Relaxed structures: P-3m1 Mg3Nb6O11(11-20) on I-42d CuGaS2(110)

1 cell of Mg3Nb6O11(11-20) on 2 of CuGaS2(110), with [0001] along [1-10]; the film is strained by +0.8% and +0.1% in the plane and −0.3% along its normal. The learned potential PET-MAD placed the film on the substrate, for up to three pairs of terminations. DFT then relaxed up to 6 Å on each side of the interface, with the rest of the substrate held and the rest of the film rigid, and the same atoms of each slab alone.

The interface (24 Cu, 24 Ga, 24 Mg, 48 Nb, 88 O and 48 S atoms), relaxed in r2SCAN+rVV10:
256
Lattice="4.3727 6.0972 0 -8.5019 6.0972 0 0 0 60.48" pbc="T T F"
S -3.189 2.337 6.977
S -5.254 8.434 6.977
S -7.486 5.406 7.301
S -1.048 5.406 7.301
Cu -1.369 3.237 7.83
Ga -5.573 6.471 7.822
Ga 0.864 6.471 7.822
Cu -3.434 9.334 7.83
Cu -6.149 8.968 8.998
Cu 0.289 8.968 8.998
S 0.088 2.283 9.209
S -4.242 5.25 9.176
S 2.195 5.25 9.176
Ga -2.126 6.092 9.174
Ga 4.312 6.092 9.174
S -1.976 8.38 9.209
S -3.174 2.287 11.043
Cu -5.294 6.093 11.038
Cu 1.143 6.093 11.038
S -5.239 8.384 11.043
Ga -1.013 3.061 11.053
S -7.455 5.346 11.06
S -1.018 5.346 11.06
Ga -3.078 9.158 11.053
Cu 0 0 12.929
S 0.029 2.285 12.931
Ga -4.251 3.049 12.929
Ga 2.186 3.049 12.929
S -4.22 5.337 12.927
S 2.218 5.337 12.927
Cu -2.065 6.097 12.929
S -2.035 8.382 12.931
S -3.187 2.288 14.806
Cu -1.032 3.049 14.805
S -1.003 5.334 14.803
Ga -5.283 6.097 14.805
Ga 1.154 6.097 14.805
S -5.252 8.385 14.806
Cu -3.097 9.146 14.805
S -3.067 11.431 14.803
Ga 0 0 16.68
S 0.031 2.288 16.679
Cu -4.251 3.049 16.68
Cu 2.186 3.049 16.68
S -4.221 5.334 16.682
S 2.216 5.334 16.682
Ga -2.065 6.097 16.68
S -2.033 8.385 16.679
Ga -1.032 3.049 18.556
S -7.438 5.337 18.558
S -1.001 5.337 18.558
Cu -5.283 6.097 18.556
Cu 1.154 6.097 18.556
S -5.254 8.382 18.554
S 1.183 8.382 18.554
Ga -3.097 9.146 18.556
Cu 0 0 20.432
S 0.029 2.285 20.434
Ga -4.251 3.049 20.432
Ga 2.186 3.049 20.432
S -4.22 5.337 20.43
S 2.218 5.337 20.43
Cu -2.065 6.097 20.432
S -2.035 8.382 20.434
S -3.187 2.288 22.309
Cu -1.032 3.049 22.308
S -1.003 5.334 22.306
Ga -5.283 6.097 22.308
Ga 1.154 6.097 22.308
S -5.252 8.385 22.309
Cu -3.097 9.146 22.308
S -3.067 11.431 22.306
S 0.059 2.261 24.139
Cu 0.023 9.169 24.133
Cu 2.195 3.065 24.191
S 2.236 5.345 24.222
S -4.233 5.353 24.204
Ga -8.485 6.09 24.19
Ga -2.064 6.136 24.158
S -2.124 8.418 24.19
Ga -1.166 2.983 25.928
S -0.808 5.249 25.868
S 1.086 8.373 25.971
S -7.443 5.359 26.149
Cu -5.277 6.197 26.071
Ga -3.194 9.145 26.115
S -5.39 8.473 26.181
Cu 1.365 6.114 26.299
Cu -2.217 6.177 27.212
Cu 3.893 6.252 27.53
S -1.895 8.287 27.759
S -0.352 2.388 27.926
S -4.135 5.458 27.949
Ga 1.805 3.131 27.977
Ga 0.488 8.398 28.289
S 2.064 5.35 28.4
O -6.458 8.029 29.403
Nb -3.337 7.177 29.62
Nb -5.973 6.05 29.651
O -3.962 9.022 29.754
O -5.542 4.05 29.897
O -7.474 5.572 31.017
Mg 3.486 5.957 30.955
Mg -0.02 7.179 31.015
O -1.933 7.521 31.057
Nb -5.344 8.425 31.06
Mg -2.597 9.642 31.117
Nb -4.177 4.612 31.153
O -3.437 2.674 31.433
O -0.473 3.572 31.398
O 2.539 4.363 31.417
Nb -6.076 6.145 32.438
Nb -3.388 6.997 32.433
O -3.89 8.986 32.517
O -1.226 1.051 32.582
Nb -1.867 3.036 32.606
Nb 0.967 4.016 32.556
O -5.546 4.154 32.567
O -2.578 5.047 32.56
O 0.297 5.999 32.601
O -6.872 8.085 32.553
Mg 1.708 6.574 34.039
Mg -4.306 10.18 34.027
Nb 0.165 1.627 34.074
O -3.24 2.457 34.125
O 2.274 4.588 34.125
Nb -1.131 5.425 34.075
O -7.539 5.699 34.053
O -4.733 6.573 34.061
O -1.929 7.444 34.065
Mg -0.783 9.041 34.073
Nb -1.808 3.07 35.441
Nb 0.834 3.987 35.437
O -1.258 1.061 35.455
O -2.617 5.051 35.54
O 0.282 5.993 35.454
O -6.862 8.099 35.544
O -5.507 4.108 35.639
Nb -3.419 7.035 35.649
O -3.972 9.045 35.637
Nb -6.062 6.117 35.654
O -3.275 2.641 37.049
O -0.488 3.526 37.046
O 2.294 4.418 37.049
Nb -4.116 4.703 37.049
Mg 3.446 6.015 37.049
Mg -0.052 7.141 37.047
O -1.986 7.618 37.045
Nb -5.364 8.451 37.048
Mg -2.552 9.627 37.049
O -7.496 5.537 37.05
Nb -6.059 6.119 38.447
Nb -3.417 7.036 38.443
O -5.509 4.109 38.462
O -6.868 8.099 38.546
O -3.969 9.042 38.46
O -1.256 1.06 38.645
O -2.612 5.05 38.55
O 0.279 5.997 38.643
Nb -1.811 3.069 38.66
Nb 0.832 3.986 38.655
Nb 0.135 1.654 40.055
O -3.245 2.489 40.056
O 2.265 4.569 40.052
Nb -1.113 5.402 40.054
O -7.526 5.689 40.055
O -4.739 6.574 40.053
Mg 1.699 6.579 40.055
O -1.957 7.466 40.055
Mg -0.804 9.064 40.056
Mg -4.303 10.189 40.053
Nb 0.834 3.987 41.449
O -1.258 1.061 41.468
Nb -1.808 3.07 41.453
O 0.282 5.993 41.466
O -2.617 5.051 41.553
O -6.862 8.099 41.557
O -3.972 9.045 41.649
O -5.507 4.108 41.651
Nb -6.062 6.117 41.666
Nb -3.419 7.035 41.661
O -3.275 2.641 43.062
O -0.488 3.526 43.059
O 2.294 4.418 43.061
Nb -4.116 4.703 43.061
O -7.496 5.537 43.063
Mg 3.446 6.015 43.062
Mg -0.052 7.141 43.059
O -1.986 7.618 43.058
Nb -5.364 8.451 43.06
Mg -2.552 9.627 43.061
O -5.509 4.109 44.474
Nb -6.059 6.119 44.459
Nb -3.417 7.036 44.456
O -3.969 9.042 44.472
O -2.612 5.05 44.563
O -6.868 8.099 44.559
O -1.256 1.06 44.657
Nb -1.811 3.069 44.673
Nb 0.832 3.986 44.667
O 0.279 5.997 44.655
Nb 0.135 1.654 46.067
O -3.245 2.489 46.069
O 2.265 4.569 46.064
Nb -1.113 5.402 46.066
O -7.526 5.689 46.068
O -4.739 6.574 46.065
Mg 1.699 6.579 46.068
O -1.957 7.466 46.067
Mg -0.804 9.064 46.068
Mg -4.303 10.189 46.066
O -1.258 1.061 47.48
Nb -1.808 3.07 47.466
Nb 0.834 3.987 47.462
O 0.282 5.993 47.479
O -2.617 5.051 47.565
O -6.862 8.099 47.569
O -5.507 4.108 47.663
Nb -6.062 6.117 47.679
Nb -3.419 7.035 47.673
O -3.972 9.045 47.661
Mg 3.457 6.011 49.028
O -1.97 7.63 49.044
Mg -2.541 9.623 49.034
O -3.282 2.633 49.105
O -0.49 3.542 49.084
O 2.297 4.415 49.1
Nb -4.097 4.724 49.06
O -7.505 5.519 49.066
Mg -0.055 7.101 49.082
Nb -5.383 8.434 49.058
O -3.933 9.045 50.45
O -5.524 4.122 50.478
O -1.236 1.066 50.645
O -2.594 5.059 50.596
Nb -6.049 6.142 50.561
Nb -3.402 7.033 50.557
O -6.87 8.093 50.551
Nb -1.795 3.085 50.693
Nb 0.813 3.97 50.708
O 0.284 5.972 50.696
Mg -0.714 8.91 51.801
Mg -4.299 10.363 51.773
O -4.734 6.624 51.905
O -7.565 5.759 52.045
O -1.855 7.431 51.973
Nb 0.11 1.556 52.094
O -3.233 2.453 52.084
O 2.335 4.495 52.077
Mg 1.681 6.557 52.057
Nb -1.211 5.427 52.228
O -1.31 1.029 53.399
Nb 0.88 4.05 53.38
Nb -1.82 2.987 53.452
O 0.317 5.9 53.465
O -2.417 4.832 53.669

The strained slab of P-3m1 Mg3Nb6O11(11-20) alone (24 Mg, 48 Nb and 88 O atoms), relaxed in r2SCAN+rVV10:
160
Lattice="4.3727 6.0972 0 -8.5019 6.0972 0 0 0 38.4" pbc="T T F"
O -6.713 7.985 7.097
O -3.988 9.052 7.304
O -5.574 4.137 7.401
Nb -6.091 6.17 7.351
Nb -3.39 7.241 7.351
Nb -5.511 8.556 8.569
O -3.349 2.794 8.714
Nb -4.171 4.639 8.697
O -7.533 5.6 8.673
O -1.979 7.646 8.696
Mg -2.62 9.718 8.715
O -0.575 3.731 8.847
O 2.329 4.424 8.794
Mg 3.467 5.901 8.999
Mg -0.089 7.396 8.991
O -5.544 4.218 10.126
Nb -6.11 6.236 10.07
Nb -3.467 7.11 10.07
O -3.978 9.112 10.09
Nb -1.831 3.169 10.241
Nb 0.774 4.062 10.215
O -2.705 5.136 10.23
O -6.912 8.168 10.172
O -1.328 1.149 10.286
O 0.253 6.088 10.314
O -7.571 5.769 11.643
Nb 0.1 1.763 11.695
O -3.318 2.561 11.704
O 2.229 4.672 11.717
Nb -1.189 5.478 11.709
O -4.783 6.655 11.67
Mg 1.651 6.661 11.728
O -2.023 7.56 11.655
Mg -0.845 9.153 11.738
Mg -4.366 10.246 11.69
O -1.315 1.149 13.103
Nb -1.865 3.158 13.088
Nb 0.778 4.075 13.084
O 0.226 6.082 13.101
O -2.674 5.139 13.187
O -6.919 8.187 13.191
O -5.564 4.197 13.286
Nb -6.119 6.205 13.301
Nb -3.476 7.123 13.296
O -4.029 9.134 13.284
O -3.332 2.729 14.696
O -0.545 3.614 14.694
O 2.237 4.506 14.696
Nb -4.173 4.791 14.696
O -7.553 5.626 14.697
Mg 3.39 6.103 14.697
Mg -0.109 7.229 14.694
O -2.043 7.706 14.693
Nb -5.42 8.539 14.695
Mg -2.609 9.716 14.696
O -5.566 4.197 16.109
Nb -6.116 6.207 16.094
Nb -3.473 7.124 16.09
O -4.025 9.13 16.107
O -2.668 5.138 16.198
O -6.925 8.187 16.194
O -1.313 1.148 16.292
Nb -1.868 3.157 16.308
Nb 0.775 4.074 16.302
O 0.222 6.085 16.29
Nb 0.078 1.742 17.702
O -3.302 2.577 17.704
O 2.208 4.658 17.699
Nb -1.17 5.49 17.701
O -7.583 5.777 17.703
O -4.796 6.662 17.7
Mg 1.642 6.667 17.702
O -2.014 7.554 17.702
Mg -0.861 9.152 17.703
Mg -4.36 10.277 17.701
O -1.315 1.149 19.115
Nb -1.865 3.158 19.1
Nb 0.778 4.075 19.096
O 0.226 6.082 19.113
O -2.674 5.139 19.2
O -6.919 8.187 19.204
O -5.564 4.197 19.298
Nb -6.119 6.205 19.314
Nb -3.476 7.123 19.308
O -4.029 9.134 19.296
O -3.332 2.729 20.709
O -0.545 3.614 20.706
O 2.237 4.506 20.708
Nb -4.173 4.791 20.708
O -7.553 5.626 20.71
Mg 3.39 6.103 20.709
Mg -0.109 7.229 20.707
O -2.043 7.706 20.705
Nb -5.42 8.539 20.707
Mg -2.609 9.716 20.709
O -5.566 4.197 22.121
Nb -6.116 6.207 22.107
Nb -3.473 7.124 22.103
O -4.025 9.13 22.12
O -2.668 5.138 22.21
O -6.925 8.187 22.206
O -1.313 1.148 22.304
Nb -1.868 3.157 22.32
Nb 0.775 4.074 22.314
O 0.222 6.085 22.302
Nb 0.078 1.742 23.714
O -3.302 2.577 23.716
O 2.208 4.658 23.711
Nb -1.17 5.49 23.713
O -7.583 5.777 23.715
O -4.796 6.662 23.712
Mg 1.642 6.667 23.715
O -2.014 7.554 23.714
Mg -0.861 9.152 23.715
Mg -4.36 10.277 23.713
O -1.315 1.149 25.127
Nb -1.865 3.158 25.113
Nb 0.778 4.075 25.109
O 0.226 6.082 25.126
O -2.674 5.139 25.212
O -6.919 8.187 25.216
O -5.564 4.197 25.311
Nb -6.119 6.205 25.326
Nb -3.476 7.123 25.32
O -4.029 9.134 25.308
O -0.547 3.63 26.731
O 2.24 4.503 26.747
Nb -4.154 4.813 26.707
O -7.561 5.607 26.713
Mg 3.4 6.099 26.675
Mg -0.112 7.19 26.729
O -2.027 7.718 26.691
Nb -5.44 8.522 26.705
Mg -2.598 9.711 26.681
O -3.339 2.721 26.753
O -5.58 4.21 28.125
O -3.99 9.133 28.097
O -2.651 5.148 28.243
Nb -6.106 6.23 28.208
Nb -3.459 7.121 28.204
O -6.927 8.181 28.198
O -1.293 1.154 28.292
Nb -1.852 3.173 28.34
O 0.228 6.06 28.344
Nb 0.756 4.058 28.355
Mg -0.771 8.998 29.448
Mg -4.356 10.451 29.42
O -4.791 6.712 29.552
O -1.912 7.519 29.62
Nb 0.053 1.644 29.741
O -3.289 2.541 29.731
O 2.278 4.583 29.724
O -7.622 5.848 29.693
Mg 1.624 6.645 29.704
Nb -1.268 5.515 29.875
O -1.367 1.117 31.046
Nb 0.823 4.138 31.027
Nb -1.876 3.076 31.099
O 0.26 5.988 31.112
O -2.474 4.92 31.316

The interface (24 Cu, 24 Ga, 24 Mg, 48 Nb, 88 O and 48 S atoms), relaxed in r2SCAN+rVV10:
256
Lattice="4.3727 6.0972 0 -8.5019 6.0972 0 0 0 60.48" pbc="T T F"
S -3.189 2.337 6.943
S -5.254 8.434 6.943
S -7.486 5.406 7.268
S -1.048 5.406 7.268
Cu -1.369 3.237 7.797
Ga -5.573 6.471 7.788
Ga 0.864 6.471 7.788
Cu -3.434 9.334 7.797
Cu -6.149 8.968 8.965
Cu 0.289 8.968 8.965
S -4.242 5.25 9.143
S 2.195 5.25 9.143
Ga -2.126 6.092 9.14
Ga 4.312 6.092 9.14
S 0.088 2.283 9.175
S -1.976 8.38 9.175
S -3.174 2.287 11.009
Ga -1.013 3.061 11.019
S -7.455 5.346 11.026
S -1.018 5.346 11.026
Cu -5.294 6.093 11.005
Cu 1.143 6.093 11.005
S -5.239 8.384 11.009
Ga -3.078 9.158 11.019
Cu 0 0 12.895
S 0.029 2.285 12.897
Ga -4.251 3.049 12.895
Ga 2.186 3.049 12.895
S -4.22 5.337 12.894
S 2.218 5.337 12.894
Cu -2.065 6.097 12.895
S -2.035 8.382 12.897
S -3.187 2.288 14.773
Cu -1.032 3.049 14.771
S -1.003 5.334 14.769
Ga -5.283 6.097 14.771
Ga 1.154 6.097 14.771
S -5.252 8.385 14.773
Cu -3.097 9.146 14.771
S -3.067 11.431 14.769
Ga 0 0 16.647
S 0.031 2.288 16.645
Cu -4.251 3.049 16.647
Cu 2.186 3.049 16.647
S -4.221 5.334 16.648
S 2.216 5.334 16.648
Ga -2.065 6.097 16.647
S -2.033 8.385 16.645
Ga -1.032 3.049 18.523
S -7.438 5.337 18.524
S -1.001 5.337 18.524
Cu -5.283 6.097 18.523
Cu 1.154 6.097 18.523
S -5.254 8.382 18.521
S 1.183 8.382 18.521
Ga -3.097 9.146 18.523
Cu 0 0 20.398
S 0.029 2.285 20.4
Ga -4.251 3.049 20.398
Ga 2.186 3.049 20.398
S -4.22 5.337 20.397
S 2.218 5.337 20.397
Cu -2.065 6.097 20.398
S -2.035 8.382 20.4
S -3.187 2.288 22.276
Cu -1.032 3.049 22.274
S -1.003 5.334 22.272
Ga -5.283 6.097 22.274
Ga 1.154 6.097 22.274
S -5.252 8.385 22.276
Cu -3.097 9.146 22.274
S -3.067 11.431 22.272
Ga -0.011 0.011 24.145
Cu 2.127 3.072 24.103
Ga -2.058 6.098 24.149
S -2.019 8.383 24.101
Cu 0.116 9.148 24.145
S -0.017 2.297 24.189
S -4.212 5.323 24.159
S 2.201 5.341 24.174
S -5.25 8.38 25.902
Ga -1.191 3.02 26.032
S -1.01 5.301 26.044
S -7.403 5.366 26.007
S 1.076 8.285 26.03
Ga -3.107 9.152 25.953
Cu -5.168 6.085 26.125
Cu 1.199 5.983 26.161
Cu -2.557 6.176 27.394
Cu 4.22 6.159 27.697
S -2.192 8.354 27.858
Ga -0.027 8.971 27.921
S -0.21 2.355 28.001
S -4.379 5.126 28.07
S 2.186 5.276 28.093
Ga -5.864 8.882 28.112
O 0.866 7.915 29.38
O -7.448 6.245 29.465
Nb -1.724 1.24 29.604
Nb -5.459 6.716 29.859
O -3.428 7.113 29.955
O 2.927 5.904 30.939
Mg -0.339 7.307 31.029
O -1.314 2.565 31.055
Mg 1.997 4.128 31.06
O -5.476 8.562 31.087
Mg -3.371 8.676 31.138
O -1.41 8.903 31.132
O -1.327 5.63 31.188
Nb -7.616 5.786 31.315
Nb -3.405 5.81 31.353
Nb -5.608 4.3 32.347
O -3.417 10.227 32.427
O -3.447 4.073 32.505
O 0.769 1.194 32.636
Nb -1.295 4.037 32.601
O 0.785 4.147 32.628
Nb -5.584 7.089 32.55
O 0.937 7.251 32.64
Nb -1.367 1.242 32.707
O -3.507 7.266 32.685
Nb -3.324 2.664 34.075
Nb 0.635 2.663 34.114
O -1.235 5.57 34.07
O -5.609 5.66 34.126
Mg 0.832 5.704 34.058
O 2.922 5.793 34.093
O -5.679 8.651 34.128
O -1.147 8.933 34.064
Mg -4.507 10.209 34.114
Mg -2.227 7.296 34.172
Nb -1.359 1.257 35.486
Nb -1.338 4.054 35.482
O 0.739 4.174 35.499
O 0.934 7.231 35.5
O 0.776 1.126 35.585
O -3.477 4.179 35.589
Nb -5.611 4.302 35.699
Nb -5.589 7.099 35.693
O -3.507 7.22 35.681
O -3.319 10.28 35.683
O -1.351 2.653 37.091
Mg 1.933 4.225 37.092
O -1.398 5.574 37.093
Nb -7.574 5.691 37.093
Nb -3.625 5.712 37.092
O 3.077 5.826 37.094
Mg -0.255 7.178 37.094
O -5.496 8.644 37.09
Mg -3.412 8.752 37.094
O -1.327 8.855 37.095
Nb -5.61 4.305 38.492
Nb -5.589 7.102 38.488
O -3.512 7.223 38.505
O -3.317 10.279 38.506
O 0.774 1.131 38.595
O -3.475 4.174 38.591
Nb -1.36 1.253 38.705
Nb -1.338 4.051 38.7
O 0.744 4.172 38.688
O 0.932 7.232 38.69
Nb -3.324 2.643 40.099
Nb 0.626 2.663 40.098
O -1.245 5.595 40.096
O -5.602 5.702 40.097
Mg 0.839 5.703 40.1
O 2.924 5.807 40.101
Mg -2.318 7.274 40.098
O -5.649 8.623 40.099
O -1.174 8.875 40.1
Mg -4.506 10.227 40.1
Nb -1.359 1.257 41.498
Nb -1.338 4.054 41.494
O 0.739 4.174 41.511
O 0.934 7.231 41.512
O 0.776 1.126 41.597
O -3.477 4.179 41.601
Nb -5.611 4.302 41.711
Nb -5.589 7.099 41.706
O -3.507 7.22 41.694
O -3.319 10.28 41.696
O -1.351 2.653 43.103
Mg 1.933 4.225 43.104
O -1.398 5.574 43.106
Nb -7.574 5.691 43.106
Nb -3.625 5.712 43.105
O 3.077 5.826 43.106
Mg -0.255 7.178 43.106
O -5.496 8.644 43.102
Mg -3.412 8.752 43.106
O -1.327 8.855 43.107
Nb -5.61 4.305 44.504
Nb -5.589 7.102 44.5
O -3.512 7.223 44.517
O -3.317 10.279 44.518
O 0.774 1.131 44.607
O -3.475 4.174 44.603
Nb -1.36 1.253 44.717
Nb -1.338 4.051 44.712
O 0.744 4.172 44.7
O 0.932 7.232 44.702
Nb -3.324 2.643 46.112
Nb 0.626 2.663 46.111
O -1.245 5.595 46.109
O -5.602 5.702 46.11
Mg 0.839 5.703 46.112
O 2.924 5.807 46.113
Mg -2.318 7.274 46.11
O -5.649 8.623 46.112
O -1.174 8.875 46.112
Mg -4.506 10.227 46.112
Nb -1.359 1.257 47.51
Nb -1.338 4.054 47.506
O 0.739 4.174 47.523
O 0.934 7.231 47.525
O 0.776 1.126 47.609
O -3.477 4.179 47.614
Nb -5.611 4.302 47.723
Nb -5.589 7.099 47.718
O -3.507 7.22 47.706
O -3.319 10.28 47.708
O -1.339 2.579 49.128
Mg 2.02 4.259 49.061
O -1.405 5.592 49.132
Nb -7.559 5.709 49.135
Nb -3.631 5.706 49.055
Mg -0.225 7.155 49.116
O -5.487 8.649 49.111
Mg -3.421 8.758 49.116
O -1.309 8.839 49.131
O 3.101 5.901 49.193
O -3.435 4.16 50.469
O -3.498 7.197 50.5
Nb -1.31 3.983 50.649
Nb -5.628 4.221 50.563
O 0.782 4.165 50.635
Nb -5.572 7.113 50.558
O -3.294 10.266 50.565
O -7.731 7.114 50.742
O 0.847 7.115 50.858
Nb -1.339 1.177 50.958
Nb 0.855 2.709 51.943
Nb -3.547 2.768 51.862
Mg -2.353 7.004 52.007
O -5.595 8.696 52.033
O -5.403 5.752 52.113
Mg 0.878 5.563 52.168
O 2.854 5.768 52.168
O -1.235 5.463 52.256
O -1.278 8.547 52.29
Mg -4.446 10.289 52.289
Nb -1.449 3.661 53.256
Nb -5.559 4.221 53.271
O 0.581 3.893 53.47
O -3.536 3.782 53.681
O -2.984 10.315 53.653

The strained slab of P-3m1 Mg3Nb6O11(11-20) alone (24 Mg, 48 Nb and 88 O atoms), relaxed in r2SCAN+rVV10:
160
Lattice="4.3727 6.0972 0 -8.5019 6.0972 0 0 0 38.4" pbc="T T F"
O 0.645 1.111 7.242
O -3.822 7.036 7.333
Nb -5.866 6.949 7.541
Nb 3.008 7.019 7.52
O 3.573 5.054 7.65
O 1.258 6.282 7.736
O -1.475 2.575 8.639
Mg 1.906 4.395 8.562
O -5.66 8.644 8.632
Mg -3.468 8.742 8.602
Mg -0.298 7.145 8.697
O -1.44 8.806 8.693
O -1.545 5.638 8.785
Nb -3.555 5.837 8.834
Nb -7.877 5.849 8.928
Nb -5.652 4.3 9.839
O -3.435 10.252 9.996
O -3.52 4.189 10.139
Nb -1.377 4.092 10.216
O 0.71 4.232 10.207
Nb -5.666 7.15 10.15
O -3.597 7.33 10.154
O 0.726 1.171 10.334
Nb -1.418 1.324 10.315
O 0.872 7.31 10.335
O -1.221 9.024 11.622
Nb -3.393 2.749 11.687
Nb 0.578 2.75 11.7
O -1.315 5.647 11.653
O -5.667 5.724 11.681
Mg 0.771 5.778 11.682
O 2.861 5.869 11.72
Mg -2.326 7.381 11.697
O -5.723 8.718 11.701
Mg -4.552 10.29 11.689
Nb -1.42 1.339 13.083
Nb -1.399 4.136 13.079
O 0.678 4.256 13.096
O 0.873 7.313 13.098
O 0.715 1.208 13.182
O -3.538 4.261 13.187
Nb -5.672 4.384 13.296
Nb -5.65 7.181 13.291
O -3.568 7.302 13.279
O -3.38 10.362 13.281
O -1.412 2.735 14.688
Mg 1.872 4.307 14.689
O -1.459 5.656 14.691
Nb -7.636 5.774 14.691
Nb -3.686 5.794 14.69
O 3.016 5.908 14.691
Mg -0.316 7.26 14.691
O -5.557 8.726 14.688
Mg -3.473 8.834 14.691
O -1.388 8.937 14.692
Nb -5.671 4.388 16.089
Nb -5.65 7.184 16.085
O -3.573 7.305 16.102
O -3.378 10.361 16.104
O 0.713 1.213 16.193
O -3.536 4.256 16.189
Nb -1.421 1.335 16.302
Nb -1.399 4.133 16.297
O 0.683 4.254 16.285
O 0.871 7.314 16.287
Nb -3.385 2.725 17.697
Nb 0.565 2.745 17.696
O -1.306 5.678 17.694
O -5.663 5.784 17.695
Mg 0.778 5.785 17.697
O 2.863 5.889 17.699
Mg -2.379 7.356 17.695
O -5.71 8.705 17.697
O -1.235 8.957 17.698
Mg -4.567 10.309 17.698
Nb -1.42 1.339 19.095
Nb -1.399 4.136 19.091
O 0.678 4.256 19.108
O 0.873 7.313 19.11
O 0.715 1.208 19.195
O -3.538 4.261 19.199
Nb -5.672 4.384 19.309
Nb -5.65 7.181 19.303
O -3.568 7.302 19.291
O -3.38 10.362 19.293
O -1.412 2.735 20.701
Mg 1.872 4.307 20.702
O -1.459 5.656 20.703
Nb -7.636 5.774 20.703
Nb -3.686 5.794 20.702
O 3.016 5.908 20.704
Mg -0.316 7.26 20.704
O -5.557 8.726 20.7
Mg -3.473 8.834 20.704
O -1.388 8.937 20.705
Nb -5.671 4.388 22.102
Nb -5.65 7.184 22.098
O -3.573 7.305 22.114
O -3.378 10.361 22.116
O 0.713 1.213 22.205
O -3.536 4.256 22.201
Nb -1.421 1.335 22.315
Nb -1.399 4.133 22.309
O 0.683 4.254 22.297
O 0.871 7.314 22.299
Nb -3.385 2.725 23.709
Nb 0.565 2.745 23.708
O -1.306 5.678 23.706
O -5.663 5.784 23.707
Mg 0.778 5.785 23.71
O 2.863 5.889 23.711
Mg -2.379 7.356 23.708
O -5.71 8.705 23.709
O -1.235 8.957 23.71
Mg -4.567 10.309 23.71
Nb -1.42 1.339 25.108
Nb -1.399 4.136 25.104
O 0.678 4.256 25.121
O 0.873 7.313 25.122
O 0.715 1.208 25.207
O -3.538 4.261 25.211
Nb -5.672 4.384 25.321
Nb -5.65 7.181 25.316
O -3.568 7.302 25.303
O -3.38 10.362 25.305
O -1.4 2.661 26.726
Mg 1.959 4.341 26.659
O -1.466 5.674 26.73
Nb -7.62 5.791 26.733
Nb -3.692 5.788 26.652
Mg -0.286 7.237 26.713
O -5.548 8.731 26.708
Mg -3.482 8.84 26.714
O -1.37 8.921 26.728
O 3.04 5.983 26.791
O -3.496 4.243 28.066
O -3.559 7.279 28.098
Nb -1.371 4.066 28.246
O 0.721 4.247 28.233
Nb -5.689 4.303 28.16
Nb -5.633 7.195 28.155
O -3.355 10.348 28.162
O 0.71 1.099 28.34
O 0.786 7.197 28.456
Nb -1.401 1.259 28.555
Nb 0.794 2.792 29.541
Nb -3.608 2.851 29.46
Mg -2.414 7.086 29.604
O -5.656 8.778 29.63
O -5.464 5.834 29.711
Mg 0.817 5.645 29.765
O 2.793 5.85 29.766
O -1.296 5.545 29.853
O -1.339 8.629 29.887
Mg -4.507 10.371 29.887
Nb -1.51 3.743 30.854
Nb -5.62 4.303 30.868
O 0.52 3.975 31.067
O -3.045 10.397 31.25
O -3.597 3.864 31.278
